Relaxed point defects in Cu2HgSnSe2S2 (C2)

Each is one defect in a periodic cell, named by the atoms that it adds and removes. Nearby atoms may have rearranged, and its site needn't be the most stable one. Unless it was free, the lattice is the bulk crystal's, which may come from another functional.

One interstitial Cu atom (Cu13Hg6S12Se12Sn6, charge +1), loosely relaxed in r2SCAN:
49
Lattice="3.6998 -8.5722 5.1185 3.6998 8.5722 5.1185 -5.1469 0 10.2438" pbc="T T T"
S 0.753 1.419 1.996
Cu 1.349 -2.957 3.705
Cu 1.243 2.836 3.7
Se -0.303 -1.278 4.427
Hg 3.692 -5.681 5.116
Hg 3.689 -0.134 5.116
Hg 3.682 5.657 5.114
Se 1.528 -4.269 5.737
Se 1.607 1.438 5.658
Cu -0.154 -0.004 6.549
S 4.441 4.234 7.14
S 4.396 -1.523 7.178
S -1.853 1.37 7.182
Sn 2.43 -8.432 7.581
Sn 2.489 2.842 7.586
Sn 2.389 -2.845 7.702
S 0.391 -1.498 8.175
S 0.486 4.168 8.175
Cu -1.309 -2.848 8.802
Cu 4.995 -0.063 8.823
Cu -1.167 2.793 8.908
Se -3.061 -1.398 9.646
Se 3.206 1.418 9.611
Se 3.217 -4.243 9.689
Hg 1.115 -5.786 10.249
Hg 1.113 -0.142 10.242
Cu 1.142 3.97 10.237
Hg 1.095 6.565 10.234
Se -0.986 -4.245 10.795
Se 5.287 -1.396 10.834
Se -0.988 1.408 10.871
Cu 3.41 2.786 11.596
Cu 3.539 -2.856 11.683
Cu -2.78 -0.074 11.66
S 1.851 -1.495 12.314
S 1.754 4.175 12.315
Sn -0.153 -2.844 12.775
Sn -0.199 -8.435 12.896
Sn -0.249 2.843 12.883
S -2.157 -1.523 13.305
S 4.089 1.373 13.309
S -2.209 4.219 13.345
Cu 2.387 0.004 13.943
Se 0.703 -4.262 14.745
Se 0.627 1.446 14.825
Se 2.526 -1.28 16.063
Cu 0.885 -2.973 16.781
Cu 0.985 2.841 16.786
S 1.476 1.416 18.484

One interstitial Cu atom (Cu13Hg6S12Se12Sn6, charge -1), loosely relaxed in r2SCAN:
49
Lattice="3.6998 -8.5722 5.1185 3.6998 8.5722 5.1185 -5.1469 0 10.2438" pbc="T T T"
S 0.695 1.308 2.022
Cu 1.295 -2.861 3.657
Cu 1.009 2.804 3.669
Se -0.518 -1.475 4.513
Hg 3.648 5.727 5.089
Se 1.744 -4.197 5.652
Se 1.507 1.513 5.67
Cu -0.167 -0.077 6.475
S 4.35 -1.387 7.024
S -1.887 1.337 7.026
S 4.428 4.226 7.137
Sn 2.407 2.927 7.633
Sn 2.404 -2.73 7.661
Sn 2.415 8.547 7.687
S 0.476 -1.344 8.243
S 0.4 4.24 8.157
Cu 4.995 -0.038 8.718
Cu -1.246 2.759 8.668
Cu -1.191 -2.818 8.76
Se -3.019 -1.352 9.603
Se 3.3 1.488 9.568
Se 3.025 -4.214 9.661
Hg 0.953 -5.774 10.211
Hg 1.138 0.186 10.362
Hg 1.078 5.435 10.382
Se -1.033 1.539 10.74
Se 5.243 -1.348 10.787
Se -1.04 -4.168 10.853
Cu 3.802 2.758 11.548
Cu 3.536 -2.88 11.624
Cu -2.684 0.013 11.613
Cu -1.547 3.386 11.944
S 1.845 -1.482 12.218
S 2.232 4.208 12.214
Sn -0.177 -2.74 12.801
S -2.193 -1.438 13.281
S 4.138 1.331 13.263
S -2.723 4.453 13.395
Sn 0.298 3.689 13.788
Cu 2.517 -0.128 13.88
Se 0.72 -4.266 14.676
Se 0.807 1.291 14.794
Hg -1.488 0.139 15.244
Hg -1.369 -5.794 15.35
Se 2.761 -1.467 15.904
Cu 0.897 -2.848 16.655
Cu 0.939 2.766 16.744
Sn 3.539 0.023 17.861
S 1.568 1.36 18.444

One interstitial Cu atom (Cu13Hg6S12Se12Sn6, atomic moments summing to 0.7 μB), relaxed in r2SCAN:
49
Lattice="3.6998 -8.5722 5.1185 3.6998 8.5722 5.1185 -5.1469 0 10.2438" pbc="T T T"
S 0.664 1.354 2.044
Cu 1.308 -2.859 3.643
Cu 1.351 2.794 3.738
Se -0.422 -1.395 4.561
Hg 3.648 5.632 5.147
Hg 3.734 -0.087 5.17
Se 1.607 1.441 5.73
Se 1.623 -4.186 5.771
Cu -0.223 0.038 6.538
S 4.646 -1.414 7.129
S -1.901 1.448 7.15
S 4.422 4.214 7.163
Cu 3.091 -5.295 7.345
Sn 2.424 2.889 7.693
Sn 2.399 8.55 7.706
Sn 2.388 -2.478 7.768
S 0.428 4.223 8.206
S 0.107 -1.364 8.255
Cu 4.956 0.014 8.832
Cu -1.295 2.86 8.808
Cu -1.442 -2.865 8.865
Se 3.238 -4.264 9.645
Se -3.152 -1.345 9.691
Se 3.233 1.496 9.69
Hg 1.086 -5.696 10.229
Hg 1.096 -0.036 10.174
Hg 1.2 5.611 10.25
Se -1.022 -4.211 10.844
Se 5.27 -1.376 10.818
Se -0.995 1.52 10.825
Cu 3.584 -2.852 11.724
Cu -2.681 0.01 11.651
Cu 3.626 2.856 11.719
S 1.862 -1.457 12.238
S 1.873 4.221 12.317
Sn -0.144 -8.522 12.777
Sn -0.147 -2.748 12.763
Sn -0.137 2.899 12.8
S -2.159 -1.449 13.316
S 4.117 1.341 13.34
S -2.143 4.214 13.327
Cu 2.398 -0.034 13.923
Se 0.728 -4.144 14.751
Se 0.67 1.468 14.755
Hg -1.385 -5.647 15.018
Se 2.815 -1.387 15.913
Cu 0.962 2.825 16.746
Cu 1.102 -2.872 16.8
S 1.519 1.359 18.39
